Relaxed point defects in Ag3SbS4 (Pmn21)

Each is one defect in a periodic cell, named by the atoms that it adds and removes. Nearby atoms may have rearranged, and its site needn't be the most stable one. Unless it was free, the lattice is the bulk crystal's, which may come from another functional.

Co in place of one Ag atom (Ag17CoS24Sb6, charge -1, atomic moments summing to 2.7 μB), loosely relaxed in r2SCAN:
48
Lattice="0 7.1057 -6.762 8.0629 0 -6.762 -8.0629 -7.1057 -6.762" pbc="T T T"
Co 1.944 2.352 -17.348
Sb 0.094 -1.187 -17.042
S -1.882 -2.255 -16.254
S 0.254 1.131 -16.305
Ag -2.069 -2.455 -13.745
Ag 2.089 -2.132 -13.678
Sb 4.181 0.998 -13.738
Ag 0.211 1.076 -13.673
Ag -0.001 -6.055 -13.596
Sb -3.994 1.271 -13.566
Ag 5.961 4.645 -13.622
S -1.956 2.373 -13.029
S -3.976 -0.991 -12.86
S -2.109 -4.791 -12.757
S 2.264 2.234 -12.783
S -0.082 -1.273 -12.657
Ag -1.937 2.431 -10.473
Ag -5.983 -4.806 -10.372
Sb -0.043 -1.242 -10.27
Ag -4.152 -0.857 -10.251
Ag 1.978 2.159 -10.291
Ag -1.842 -4.678 -10.151
Ag 6.133 2.318 -10.181
Ag 3.996 6.092 -10.21
Ag 3.87 -1.316 -9.95
S -4.221 1.639 -9.854
S 1.745 -2.725 -9.511
S -2.067 -2.228 -9.489
S 1.982 4.674 -9.507
S -6.066 -2.354 -9.441
S -0.099 0.982 -9.397
S -1.849 4.728 -9.387
S -3.979 -5.772 -9.19
S 4.065 1.171 -9.193
Ag 2.091 -2.541 -6.973
Ag 2.082 4.845 -6.991
Ag -2.134 -2.218 -6.942
Ag -0.082 1.077 -6.811
Sb 4.012 1.193 -6.825
S -6.03 -4.655 -6.141
S 2.076 2.39 -6.12
S 3.993 -1.032 -6.018
S 0.061 -1.319 -5.869
S -2.083 2.33 -5.914
S -0.001 5.789 -5.885
S -4.017 -1.114 -5.702
Sb 0.05 -1.24 -3.497
S 0.097 0.983 -2.633

Co in place of one Ag atom (Ag17CoS24Sb6, charge +1, atomic moments summing to 2.8 μB), loosely relaxed in r2SCAN:
48
Lattice="0 7.1057 -6.762 8.0629 0 -6.762 -8.0629 -7.1057 -6.762" pbc="T T T"
Sb 0.08 -1.245 -17.061
Co 1.974 2.293 -17.014
S -1.927 -2.274 -16.304
S 0.167 1.079 -16.266
Ag -2.085 -2.415 -13.793
Ag 1.983 -2.343 -13.71
Ag 0.036 1.111 -13.663
Ag 6.004 4.785 -13.696
Ag 0.078 -5.985 -13.595
Sb 3.967 1.266 -13.633
Sb -3.991 1.229 -13.548
S -2.047 2.396 -12.851
S -2.084 -4.768 -12.84
S -3.97 -0.999 -12.767
S 2.057 2.43 -12.828
S -0.068 -1.27 -12.696
Ag -6.028 -4.904 -10.427
Ag -1.916 -4.766 -10.269
Sb -0.066 -1.291 -10.321
Ag -1.932 2.29 -10.317
Ag 1.989 2.256 -10.29
Ag 6.135 2.35 -10.316
Ag 3.955 -1.191 -10.215
Ag -4.126 -0.995 -10.208
Ag 3.963 6.115 -10.244
S 1.873 -2.605 -9.556
S -6.101 -2.444 -9.466
S -2.028 -2.337 -9.491
S -1.932 4.722 -9.474
S 1.957 4.704 -9.5
S 0.016 0.899 -9.407
S 4.073 1.217 -9.281
S -4.158 1.437 -9.328
S -4.01 -5.765 -9.167
Ag 2.053 -2.292 -7.027
Ag 2.108 4.85 -6.996
Ag -2.099 -2.29 -6.947
Sb 4.042 1.221 -6.903
Ag 0.009 1.081 -6.823
S 2.104 2.407 -6.156
S -4.081 -0.962 -6.065
S -2.119 2.36 -6.132
S 4.02 -0.986 -6.044
S -0.014 -1.292 -5.876
S 0.031 5.826 -5.901
S -5.922 -4.728 -5.835
Sb 0.009 -1.243 -3.498
S 0.026 0.986 -2.643

Mn in place of one Ag atom (Ag17MnS24Sb6, charge +4, atomic moments summing to 3.8 μB), relaxed in r2SCAN:
48
Lattice="0 7.1057 -6.762 8.0629 0 -6.762 -8.0629 -7.1057 -6.762" pbc="T T T"
Ag 1.955 2.3 -17.086
Sb 0.004 -1.208 -17.019
S -1.965 -2.337 -16.294
S -0.003 1.002 -16.145
Ag -1.994 -2.373 -13.764
Ag 2.03 -2.307 -13.73
Sb -4.038 1.204 -13.667
Ag 6.027 4.74 -13.729
Mn 0.013 -6.054 -13.636
Ag 0.016 1.14 -13.573
Sb 4.03 1.238 -13.64
S -1.994 -4.79 -12.886
S 2.083 2.425 -12.862
S -3.972 -1.013 -12.811
S -2.132 2.379 -12.824
S -0.02 -1.232 -12.665
Ag 1.985 2.3 -10.357
Ag -6.091 -4.825 -10.305
Ag -1.925 -4.726 -10.321
Sb 0.006 -1.236 -10.276
Ag -4.106 -1.081 -10.261
Ag 3.961 -1.079 -10.28
Ag -1.972 2.31 -10.272
Ag 6.084 2.348 -10.331
Ag 3.95 6.061 -10.272
S -6.121 -2.397 -9.496
S 1.949 -2.397 -9.464
S -1.971 -2.331 -9.484
S -1.986 4.734 -9.492
S 1.965 4.699 -9.462
S 0.028 0.998 -9.426
S -3.983 -5.828 -9.289
S -4.025 1.255 -9.278
S 4.052 1.256 -9.278
Ag -2.062 -2.358 -6.961
Ag 2.107 4.811 -6.957
Ag 2.023 -2.257 -6.948
Ag 0.093 1.107 -6.876
Sb 4.045 1.205 -6.894
S -6.059 -4.779 -6.129
S -4.035 -0.999 -6.06
S 4.055 -1.022 -6.051
S -2.057 2.344 -6.099
S 2.146 2.404 -6.066
S -0.046 -1.225 -5.864
S 0.005 5.91 -5.923
Sb -0.002 -1.275 -3.48
S -0.009 0.965 -2.583

Mn in place of one Ag atom (Ag17MnS24Sb6, charge +2, atomic moments summing to 3.7 μB), loosely relaxed in r2SCAN:
48
Lattice="0 7.1057 -6.762 8.0629 0 -6.762 -8.0629 -7.1057 -6.762" pbc="T T T"
Sb 0.024 -1.278 -17.057
Mn 1.989 2.284 -17.055
S -1.968 -2.305 -16.275
S 0.068 1.013 -16.239
Ag -2.063 -2.383 -13.75
Ag 2.021 -2.297 -13.71
Ag 5.974 4.744 -13.718
Ag 0.04 -6.037 -13.621
Ag 0.058 1.097 -13.633
Sb -3.997 1.229 -13.614
Sb 3.997 1.26 -13.625
S -2.075 -4.755 -12.854
S -2.052 2.366 -12.852
S -4.001 -0.993 -12.787
S 2.076 2.425 -12.844
S -0.052 -1.267 -12.67
Ag -6.075 -4.854 -10.388
Ag -1.962 -4.745 -10.296
Sb -0.041 -1.251 -10.294
Ag -1.889 2.291 -10.317
Ag 1.989 2.27 -10.315
Ag 6.128 2.36 -10.295
Ag 3.945 6.076 -10.252
Ag 4.002 -1.135 -10.227
Ag -4.111 -1.035 -10.228
S 1.904 -2.481 -9.516
S -6.118 -2.421 -9.469
S -1.996 -2.332 -9.48
S -1.941 4.714 -9.487
S 1.944 4.701 -9.486
S 0.033 0.931 -9.388
S 4.07 1.246 -9.282
S -4.062 1.355 -9.283
S -4.021 -5.796 -9.218
Ag 2.066 -2.273 -6.969
Ag 2.077 4.848 -6.973
Ag -2.077 -2.342 -6.937
Sb 4.037 1.241 -6.904
Ag 0.049 1.081 -6.802
S -4.042 -0.965 -6.06
S -2.094 2.348 -6.114
S 2.101 2.419 -6.127
S -5.96 -4.729 -5.983
S 4.042 -0.97 -6.043
S -0.023 -1.281 -5.886
S -0.023 5.814 -5.905
Sb 0.001 -1.247 -3.501
S 0.013 0.978 -2.66

Mn in place of one Ag atom (Ag17MnS24Sb6, atomic moments summing to 3.7 μB), relaxed in r2SCAN:
48
Lattice="0 7.1057 -6.762 8.0629 0 -6.762 -8.0629 -7.1057 -6.762" pbc="T T T"
Sb 0.048 -1.179 -17.234
Ag 1.823 2.247 -17.071
S -1.844 -2.306 -16.15
S 0.013 0.893 -15.976
Mn 0 -5.949 -13.976
Ag 5.745 4.73 -13.938
Ag -2.034 -2.294 -13.659
Sb 3.975 1.234 -13.659
Ag 1.993 -2.306 -13.593
Sb -4.084 1.187 -13.647
Ag -0.084 1.108 -13.456
S -1.912 -4.797 -12.886
S -2.227 2.392 -12.792
S 2.058 2.405 -12.847
S -4.058 -1.011 -12.704
S -0.038 -1.26 -12.494
Ag -5.916 -4.594 -10.399
Ag 1.934 2.122 -10.353
Ag 6.04 2.508 -10.393
Ag -1.754 -4.824 -10.294
Ag -1.869 2.166 -10.297
Ag 3.928 -1.087 -10.24
Sb -0.016 -1.293 -10.12
Ag -4.132 -1.12 -10.106
Ag 4.131 5.987 -10.116
S -2.076 4.628 -9.711
S 2.069 4.607 -9.673
S -1.983 -2.409 -9.387
S 1.935 -2.436 -9.37
S -6.181 -2.34 -9.332
S -4.055 1.312 -9.269
S 4.1 1.274 -9.273
S -3.984 -5.807 -9.248
S 0.012 0.915 -9.243
S -0.05 5.915 -7.259
Ag 2.217 4.794 -7.141
Sb 4.121 1.22 -6.906
Ag -1.933 -2.266 -6.838
Ag 1.997 -2.219 -6.821
Ag 0.051 1.053 -6.631
S -2.132 2.401 -6.152
S -6.135 -4.841 -6.122
S 2.221 2.445 -6.14
S -4.026 -0.973 -6.034
S 4.091 -0.948 -5.955
S 0.009 -1.251 -5.636
Sb 0.001 -1.237 -3.147
S 0.056 1.21 -2.878

Mn in place of one Ag atom (Ag17MnS24Sb6, charge -2, atomic moments summing to 3.8 μB), loosely relaxed in r2SCAN:
48
Lattice="0 7.1057 -6.762 8.0629 0 -6.762 -8.0629 -7.1057 -6.762" pbc="T T T"
Sb 0.048 -1.183 -17.264
Ag 1.868 2.23 -17.125
S -1.833 -2.272 -16.143
S 0.051 0.889 -15.994
Mn 0.074 -5.908 -14.006
Ag 5.753 4.694 -13.906
Sb -4.024 1.175 -13.698
Ag -1.989 -2.332 -13.63
Ag 2.006 -2.281 -13.62
Sb 3.943 1.255 -13.646
Ag -0.031 1.124 -13.483
S -1.592 -4.735 -12.862
S 2.053 2.467 -12.854
S -4.033 -1.032 -12.787
S -2.18 2.388 -12.843
S 0.014 -1.21 -12.473
Ag -1.739 -4.859 -10.358
Ag -5.958 -4.644 -10.367
Ag -1.84 2.134 -10.359
Ag 1.913 2.177 -10.329
Ag 5.874 2.548 -10.32
Ag 4.175 5.98 -10.275
Ag -4.116 -1.116 -10.192
Sb -0.01 -1.301 -10.114
Ag 3.967 -1.097 -10.079
S -2.066 4.577 -9.697
S 2.101 4.641 -9.663
S 1.917 -2.461 -9.36
S -1.989 -2.406 -9.397
S -6.169 -2.331 -9.358
S -3.972 -5.808 -9.313
S -4.043 1.295 -9.265
S -0.007 0.897 -9.225
S 4.01 1.26 -9.232
S -0.026 5.944 -7.222
Ag 2.174 4.635 -7.058
Ag -2.014 -2.209 -6.854
Ag 2.085 -2.102 -6.789
Sb 4.083 1.453 -6.805
Ag -0.12 0.851 -6.618
S -6.043 -4.828 -6.166
S -2.168 2.383 -6.109
S 1.883 2.364 -6.101
S -4.054 -0.925 -5.963
S 4.124 -0.841 -6.047
S -0.006 -1.406 -5.597
Sb 0.003 -1.261 -3.071
S -0.049 1.197 -2.93

Mn in place of one Ag atom (Ag17MnS24Sb6, charge -4, atomic moments summing to 3.6 μB), loosely relaxed in r2SCAN:
48
Lattice="0 7.1057 -6.762 8.0629 0 -6.762 -8.0629 -7.1057 -6.762" pbc="T T T"
Sb 0.007 -1.39 -17.29
Ag 1.826 2.154 -17.327
S -0.06 0.815 -16.291
S -1.877 -2.307 -16.007
Mn -0.064 -5.84 -13.954
Ag 0.502 0.832 -13.878
Ag 5.796 4.668 -13.921
Sb 4.262 1.041 -13.81
Ag 2.019 -2.08 -13.591
Ag -2.161 -2.348 -13.47
Sb -3.978 1.504 -13.501
S -1.616 2.189 -13.178
S 1.289 -4.431 -12.926
S 2.344 2.224 -12.903
S -1.995 -4.839 -12.836
S -4.065 -0.888 -12.828
S -0.134 -1.181 -12.434
Ag -1.819 2.014 -10.727
Ag 1.921 1.982 -10.452
Ag -4.122 -0.796 -10.293
Ag 5.837 2.516 -10.252
Ag -1.961 -4.73 -10.189
Ag -5.915 -4.547 -10.189
Sb -0.054 -1.279 -10.084
Ag 4.032 5.93 -9.967
Ag 4.023 -1.432 -9.9
S -1.911 4.376 -9.673
S 2.005 4.444 -9.699
S -4.038 1.622 -9.542
S -2.068 -2.295 -9.375
S 1.819 -2.546 -9.324
S -6.069 -2.167 -9.326
S -4.011 -5.875 -9.19
S -0.029 0.928 -9.219
S 3.998 1.049 -9.183
Ag 2.209 4.827 -7.177
S -0.075 6.151 -7.201
Ag 2.071 -2.402 -6.771
Sb 4.014 1.21 -6.787
Ag -2.122 -2.471 -6.639
Ag 0.048 1.012 -6.548
S -2.029 2.415 -5.986
S 2.136 2.47 -6.015
S 4.063 -0.998 -5.906
S -3.996 -1.098 -5.751
S 0.034 -1.342 -5.718
Sb 0.016 -1.223 -3.206
S -0.008 1.491 -2.64

Mn in place of one Ag atom (Ag17MnS24Sb6, charge -3, atomic moments summing to 1.1 μB), loosely relaxed in r2SCAN:
48
Lattice="0 7.1057 -6.762 8.0629 0 -6.762 -8.0629 -7.1057 -6.762" pbc="T T T"
Sb -0.17 -1.188 -16.906
S 0.393 1.806 -16.18
Ag -1.779 -2.559 -13.852
Sb 4.045 1.219 -13.868
Ag 1.844 -1.913 -13.734
Ag 0.169 1.365 -13.701
Ag 6.034 4.609 -13.61
Sb -4.183 1.24 -13.539
Ag 0.105 -6.095 -13.337
S -2.077 2.438 -13.155
S -3.805 -1.141 -13.142
S -2.134 -4.829 -12.715
S -0.245 -0.921 -12.674
S 2.245 2.32 -12.619
S 1.523 -4.167 -12.472
Ag -4.347 -1.336 -10.655
S -4.446 1.268 -10.645
Ag -2.202 2.483 -10.647
Mn 2.031 -4.459 -10.417
Ag 4.16 -0.985 -10.29
Ag 6.09 1.913 -10.252
Ag -5.975 -4.91 -10.245
Sb -0.002 -1.042 -10.225
Ag 1.76 2.174 -10.151
Ag -1.939 -4.544 -10.117
Ag 4.154 5.917 -10.073
S -2.133 -2.037 -9.587
S 6.096 4.36 -9.587
S -6.238 -2.449 -9.43
S -0.431 1.225 -9.417
S -1.887 4.722 -9.42
S 2.004 4.65 -9.429
S 2.623 -2.763 -9.336
S -3.882 -5.908 -9.25
S 3.897 1.227 -9.116
Ag -2.167 -2.19 -7.088
Ag -0.125 0.997 -6.895
Ag 2.161 -2.467 -6.85
Ag 2.116 4.742 -6.832
Sb 3.983 1.168 -6.736
S -4.071 -0.948 -5.994
S -2.136 2.256 -5.961
S 2.003 2.29 -6.027
S 0.016 -1.356 -5.853
S 4.09 -1.054 -5.939
S 0.024 5.709 -5.831
Sb 0.082 -1.322 -3.457
S 0.085 0.86 -2.504

Mn in place of one Ag atom (Ag17MnS24Sb6, charge -1, atomic moments summing to 4.5 μB), loosely relaxed in r2SCAN:
48
Lattice="0 7.1057 -6.762 8.0629 0 -6.762 -8.0629 -7.1057 -6.762" pbc="T T T"
Sb 0.028 -1.169 -17.253
Ag 1.829 2.239 -17.101
S -1.874 -2.295 -16.191
S 0.019 0.901 -15.983
Mn 0.014 -5.949 -13.964
Ag 5.807 4.69 -13.85
Ag -2.045 -2.304 -13.707
Ag 1.981 -2.276 -13.665
Sb 3.965 1.243 -13.657
Sb -4.054 1.2 -13.649
Ag -0.076 1.106 -13.454
S -1.948 -4.807 -12.892
S -2.203 2.411 -12.799
S 2.053 2.412 -12.848
S -3.998 -0.974 -12.698
S -0.038 -1.275 -12.497
Ag -5.918 -4.669 -10.407
Ag 6.049 2.494 -10.373
Ag -1.73 -4.81 -10.321
Ag -1.863 2.188 -10.293
Ag 1.933 2.157 -10.338
Ag 3.926 -1.097 -10.23
Ag 4.126 6.051 -10.18
Sb -0.022 -1.293 -10.128
Ag -4.128 -1.107 -10.101
S -2.093 4.628 -9.665
S 2.093 4.631 -9.693
S -6.189 -2.36 -9.396
S -1.985 -2.399 -9.378
S 1.92 -2.433 -9.36
S 0.013 0.915 -9.25
S -4.053 1.326 -9.264
S 4.084 1.267 -9.273
S -3.955 -5.78 -9.247
S 0.006 5.899 -7.198
Ag 2.32 4.767 -7.142
Sb 4.085 1.206 -6.909
Ag -1.94 -2.236 -6.823
Ag 1.919 -2.195 -6.813
Ag 0.015 0.98 -6.65
S -6.098 -4.815 -6.132
S -2.136 2.364 -6.13
S 2.191 2.419 -6.148
S -4.052 -0.963 -6.036
S 4.051 -0.967 -6.003
S -0.022 -1.256 -5.554
Sb 0 -1.259 -3.048
S 0.037 1.201 -2.877

Mn in place of one Ag atom (Ag17MnS24Sb6, charge +1, atomic moments summing to 4.5 μB), relaxed in r2SCAN:
48
Lattice="0 7.1057 -6.762 8.0629 0 -6.762 -8.0629 -7.1057 -6.762" pbc="T T T"
Sb 0.031 -1.297 -17.061
Mn 1.984 2.27 -17.056
S -1.957 -2.328 -16.289
S 0.084 0.977 -16.223
Ag -2.088 -2.379 -13.771
Ag 1.987 -2.311 -13.739
Ag 5.972 4.76 -13.737
Ag 0.012 -6.051 -13.605
Ag 0.031 1.104 -13.616
Sb -3.992 1.215 -13.607
Sb 3.985 1.251 -13.617
S -2.083 -4.751 -12.853
S -2.067 2.38 -12.853
S 2.069 2.433 -12.865
S -4.002 -0.994 -12.779
S -0.057 -1.28 -12.668
Ag -6.077 -4.909 -10.421
Ag -1.921 -4.794 -10.304
Sb -0.052 -1.272 -10.301
Ag -1.879 2.244 -10.328
Ag 1.996 2.238 -10.348
Ag 6.155 2.328 -10.323
Ag -4.1 -1.063 -10.22
Ag 4.016 -1.131 -10.221
Ag 3.961 6.077 -10.235
S -6.121 -2.459 -9.486
S 1.899 -2.492 -9.529
S -1.993 -2.37 -9.491
S -1.942 4.683 -9.5
S 1.942 4.679 -9.514
S 0.041 0.9 -9.386
S 4.073 1.248 -9.276
S -4.066 1.339 -9.28
S -4.018 -5.785 -9.211
Ag -2.11 -2.319 -6.956
Ag 2.064 -2.251 -6.989
Ag 2.084 4.852 -7.014
Sb 4.037 1.232 -6.901
Ag 0.034 1.068 -6.795
S -4.07 -0.974 -6.056
S -2.105 2.345 -6.128
S 2.105 2.414 -6.149
S -5.959 -4.742 -5.982
S 4.045 -0.973 -6.036
S -0.029 -1.311 -5.882
S -0.003 5.783 -5.898
Sb -0.002 -1.273 -3.508
S 0.011 0.942 -2.647
